Relaxed structures: P-3m1 Pr2O2Se(01-11) on Pnnm CaBr2(110)

4 cells of Pr2O2Se(01-11) on 3 of CaBr2(110), with [10-1-1] along [1-10]; the film is strained by +1.7% and −4.1% in the plane and +0.9% along its normal. The learned potential PET-MAD placed the film on the substrate, for up to three pairs of terminations. DFT then relaxed up to 6 Å on each side of the interface, with the rest of the substrate held and the rest of the film rigid, and the same atoms of each slab alone.

The interface (48 Br, 24 Ca, 48 O, 48 Pr and 24 Se atoms), relaxed in r2SCAN+rVV10:
192
Lattice="0 9.5426 0 -12.9992 0 0 0 0 50.4" pbc="T T F"
Br -8.667 9.337 6.686
Br -4.334 9.337 6.686
Br -0.001 9.337 6.686
Br -10.832 5.943 7.917
Br -6.499 5.943 7.917
Br -2.166 5.943 7.917
Ca -10.834 8.947 8.428
Ca -6.501 8.947 8.428
Ca -2.168 8.947 8.428
Ca -12.998 4.182 8.658
Ca -8.665 4.182 8.658
Ca -4.332 4.182 8.658
Br -10.829 2.339 8.981
Br -6.496 2.339 8.981
Br -2.163 2.339 8.981
Br -8.667 8.627 10.419
Br -4.334 8.627 10.419
Br -0.001 8.627 10.419
Br -8.667 4.705 11.415
Br -4.333 4.705 11.415
Br 0 4.705 11.415
Br -10.833 1.468 13.032
Br -6.5 1.468 13.032
Br -2.167 1.468 13.032
Ca -10.833 4.346 13.276
Ca -6.5 4.346 13.276
Ca -2.167 4.346 13.276
Ca -8.666 9.117 13.276
Ca -4.333 9.117 13.276
Ca 0 9.117 13.276
Br -10.833 7.224 13.521
Br -6.5 7.224 13.521
Br -2.167 7.224 13.521
Br -8.666 4.186 15.179
Br -4.333 4.186 15.179
Br 0 4.186 15.179
Br -8.666 9.49 16.14
Br -4.333 9.49 16.14
Br 0 9.49 16.14
Br -10.833 6.452 17.798
Br -6.5 6.452 17.798
Br -2.167 6.452 17.798
Ca -8.666 4.559 18.043
Ca -4.333 4.559 18.043
Ca 0 4.559 18.043
Ca -10.833 9.33 18.043
Ca -6.5 9.33 18.043
Ca -2.167 9.33 18.043
Br -10.833 2.665 18.287
Br -6.5 2.665 18.287
Br -2.167 2.665 18.287
Br -12.971 9.122 19.965
Br -8.707 9.177 19.998
Br -4.316 9.23 20.023
Br -12.889 5.091 20.805
Br -8.686 5.126 20.814
Br -4.347 5.263 20.773
Br -2.131 1.862 22.431
Ca -6.466 4.617 22.541
Ca -2.201 4.791 22.555
Ca -12.953 0.06 22.729
Ca -10.731 4.721 22.742
Br -6.637 1.717 22.796
Br -2.058 7.652 23.132
Ca -4.249 0.048 23.193
Br -10.628 1.775 23.172
Br -6.308 7.643 23.321
Br -11.098 7.567 23.574
Ca -8.695 9.215 23.676
Br -0.036 4.393 24.206
Br -4.399 4.294 24.404
Br -8.438 5.064 24.444
O -9.028 9.018 25.885
Se -3.63 9.375 26.209
O -12.348 1.731 26.359
O -5.785 6.686 26.546
O -2.474 4.273 26.686
Pr -10.091 1.469 26.919
Se -6.97 2.079 26.936
Pr -6.804 8.642 26.923
Pr -3.542 6.257 26.962
Se -0.42 6.839 27.012
Pr -0.286 3.784 27.095
Se -10.274 4.41 27.165
Pr -10.376 7.369 27.15
Pr -3.858 2.636 27.343
Pr -7.115 5.018 27.325
Pr -0.629 0.181 27.37
O -8.219 7.094 28.033
O -11.273 9.314 28.048
O -4.909 4.602 28.131
O -1.652 2.11 28.191
O -9.692 1.804 29.278
O -3.226 6.683 29.286
O -6.417 8.999 29.255
O -12.957 4.203 29.418
Pr -7.435 1.478 30.053
Pr -10.684 3.83 30.109
Pr -0.935 6.235 30.081
Pr -4.205 8.626 30.139
Se -10.858 6.785 30.224
Se -4.368 2.025 30.255
Se -7.608 4.43 30.257
Se -1.107 9.173 30.28
Pr -11.004 0.184 30.398
Pr -4.537 5.002 30.407
Pr -7.803 7.385 30.378
Pr -1.289 2.584 30.471
O -12.006 2.186 31.2
O -2.302 4.638 31.186
O -5.539 7.028 31.191
O -8.748 9.391 31.172
O -7.099 1.807 32.483
O -10.349 4.192 32.483
O -0.599 6.578 32.483
O -3.849 8.963 32.483
Pr -4.824 1.426 33.269
Pr -8.074 3.812 33.269
Pr -11.323 6.197 33.269
Pr -1.574 8.583 33.269
Se -1.761 1.998 33.411
Se -5.011 4.383 33.411
Se -8.261 6.769 33.411
Se -11.511 9.155 33.411
Pr -8.442 0.181 33.555
Pr -11.692 2.567 33.555
Pr -1.943 4.952 33.555
Pr -5.193 7.338 33.555
O -9.419 2.185 34.344
O -12.669 4.571 34.344
O -2.92 6.957 34.344
O -6.169 9.342 34.344
O -4.522 1.778 35.642
O -7.772 4.164 35.642
O -11.022 6.55 35.642
O -1.272 8.935 35.642
Pr -2.247 1.398 36.428
Pr -5.497 3.784 36.428
Pr -8.747 6.17 36.428
Pr -11.996 8.555 36.428
Se -12.184 1.97 36.57
Se -2.434 4.356 36.57
Se -5.684 6.741 36.57
Se -8.934 9.127 36.57
Pr -5.865 0.153 36.713
Pr -9.115 2.538 36.713
Pr -12.365 4.924 36.713
Pr -2.616 7.31 36.713
O -6.842 2.157 37.502
O -10.092 4.543 37.502
O -0.343 6.928 37.502
O -3.593 9.314 37.502
O -1.945 1.751 38.8
O -5.195 4.136 38.8
O -8.445 6.522 38.8
O -11.694 8.907 38.8
Pr -12.671 1.387 39.572
Pr -2.922 3.773 39.572
Pr -6.172 6.158 39.572
Pr -9.421 8.544 39.572
Se -9.587 1.963 39.736
Se -12.837 4.349 39.736
Se -3.087 6.734 39.736
Se -6.337 9.12 39.736
Pr -3.268 0.136 39.924
Pr -6.518 2.522 39.924
Pr -9.768 4.907 39.924
Pr -0.019 7.293 39.924
O -4.252 2.147 40.718
O -7.502 4.532 40.718
O -10.751 6.918 40.718
O -1.002 9.303 40.718
O -12.322 1.762 41.886
O -2.573 4.147 41.886
O -5.823 6.533 41.886
O -9.073 8.919 41.886
Pr -10.084 1.378 42.675
Pr -0.335 3.764 42.675
Pr -3.585 6.149 42.675
Pr -6.834 8.535 42.675
Pr -0.625 0.141 43.093
Pr -3.875 2.527 43.093
Pr -7.125 4.913 43.093
Pr -10.374 7.298 43.093
Se -7.03 1.906 43.182
Se -10.28 4.291 43.182
Se -0.531 6.677 43.182
Se -3.78 9.062 43.182
O -1.599 2.165 43.658
O -4.849 4.551 43.658
O -8.098 6.936 43.658
O -11.348 9.322 43.658

The strained slab of P-3m1 Pr2O2Se(01-11) alone (48 O, 48 Pr and 24 Se atoms), relaxed in r2SCAN+rVV10:
120
Lattice="0 9.5426 0 -12.9992 0 0 0 0 30.72" pbc="T T F"
O -12.369 1.795 6.736
O -2.619 4.181 6.736
O -5.869 6.566 6.736
O -9.119 8.952 6.736
Pr -10.109 1.423 7.335
Se -6.944 2.053 7.263
Pr -0.36 3.809 7.335
Se -10.194 4.438 7.263
Pr -3.609 6.195 7.335
Se -0.445 6.824 7.263
Pr -6.859 8.58 7.335
Se -3.695 9.21 7.263
Pr -0.642 0.197 7.741
Pr -3.892 2.583 7.741
Pr -7.142 4.969 7.741
Pr -10.392 7.354 7.741
O -1.657 2.199 8.521
O -4.907 4.584 8.521
O -8.157 6.97 8.521
O -11.407 9.356 8.521
O -9.703 1.828 9.664
O -12.952 4.213 9.664
O -3.203 6.599 9.664
O -6.453 8.985 9.664
Pr -7.438 1.457 10.439
Pr -10.688 3.842 10.439
Pr -0.938 6.228 10.44
Pr -4.188 8.614 10.439
Se -4.364 2.016 10.657
Se -7.613 4.402 10.657
Se -10.863 6.787 10.657
Se -1.114 9.173 10.657
Pr -11.028 0.208 10.807
Pr -1.278 2.594 10.807
Pr -4.528 4.979 10.807
Pr -7.778 7.365 10.807
O -12.016 2.233 11.558
O -2.267 4.619 11.558
O -5.517 7.004 11.558
O -8.766 9.39 11.558
O -7.102 1.794 12.858
O -10.352 4.18 12.858
O -0.603 6.565 12.858
O -3.852 8.951 12.858
Pr -4.827 1.414 13.644
Pr -8.077 3.799 13.644
Pr -11.327 6.185 13.644
Pr -1.577 8.571 13.644
Se -1.764 1.985 13.786
Se -5.014 4.371 13.786
Se -8.264 6.757 13.786
Se -11.514 9.142 13.786
Pr -8.446 0.169 13.929
Pr -11.696 2.554 13.929
Pr -1.946 4.94 13.929
Pr -5.196 7.325 13.929
O -9.423 2.173 14.718
O -12.673 4.559 14.718
O -2.923 6.944 14.718
O -6.173 9.33 14.718
O -4.525 1.766 16.017
O -7.775 4.152 16.017
O -11.025 6.537 16.017
O -1.276 8.923 16.017
Pr -2.25 1.386 16.802
Pr -5.5 3.771 16.802
Pr -8.75 6.157 16.802
Pr -12 8.543 16.802
Se -12.187 1.957 16.944
Se -2.438 4.343 16.944
Se -5.687 6.729 16.944
Se -8.937 9.114 16.944
Pr -5.869 0.14 17.088
Pr -9.119 2.526 17.088
Pr -12.369 4.912 17.088
Pr -2.619 7.297 17.088
O -6.846 2.145 17.877
O -10.096 4.53 17.877
O -0.346 6.916 17.877
O -3.596 9.302 17.877
O -1.948 1.738 19.175
O -5.198 4.124 19.175
O -8.448 6.509 19.175
O -11.698 8.895 19.175
Pr -12.675 1.375 19.947
Pr -2.925 3.76 19.947
Pr -6.175 6.146 19.947
Pr -9.425 8.531 19.947
Se -9.59 1.95 20.11
Se -12.84 4.336 20.11
Se -3.091 6.722 20.11
Se -6.34 9.107 20.11
Pr -3.272 0.124 20.299
Pr -6.521 2.509 20.299
Pr -9.771 4.895 20.299
Pr -0.022 7.28 20.299
O -4.255 2.134 21.093
O -7.505 4.52 21.093
O -10.755 6.905 21.093
O -1.005 9.291 21.093
O -12.326 1.749 22.26
O -2.576 4.135 22.26
O -5.826 6.521 22.26
O -9.076 8.906 22.26
Pr -10.088 1.365 23.05
Pr -0.338 3.751 23.05
Pr -3.588 6.137 23.05
Pr -6.838 8.522 23.05
Pr -0.629 0.129 23.468
Pr -3.878 2.514 23.468
Pr -7.128 4.9 23.468
Pr -10.378 7.286 23.468
Se -7.034 1.893 23.556
Se -10.284 4.279 23.556
Se -0.534 6.664 23.556
Se -3.784 9.05 23.556
O -1.602 2.152 24.032
O -4.852 4.538 24.032
O -8.102 6.924 24.032
O -11.352 9.309 24.032
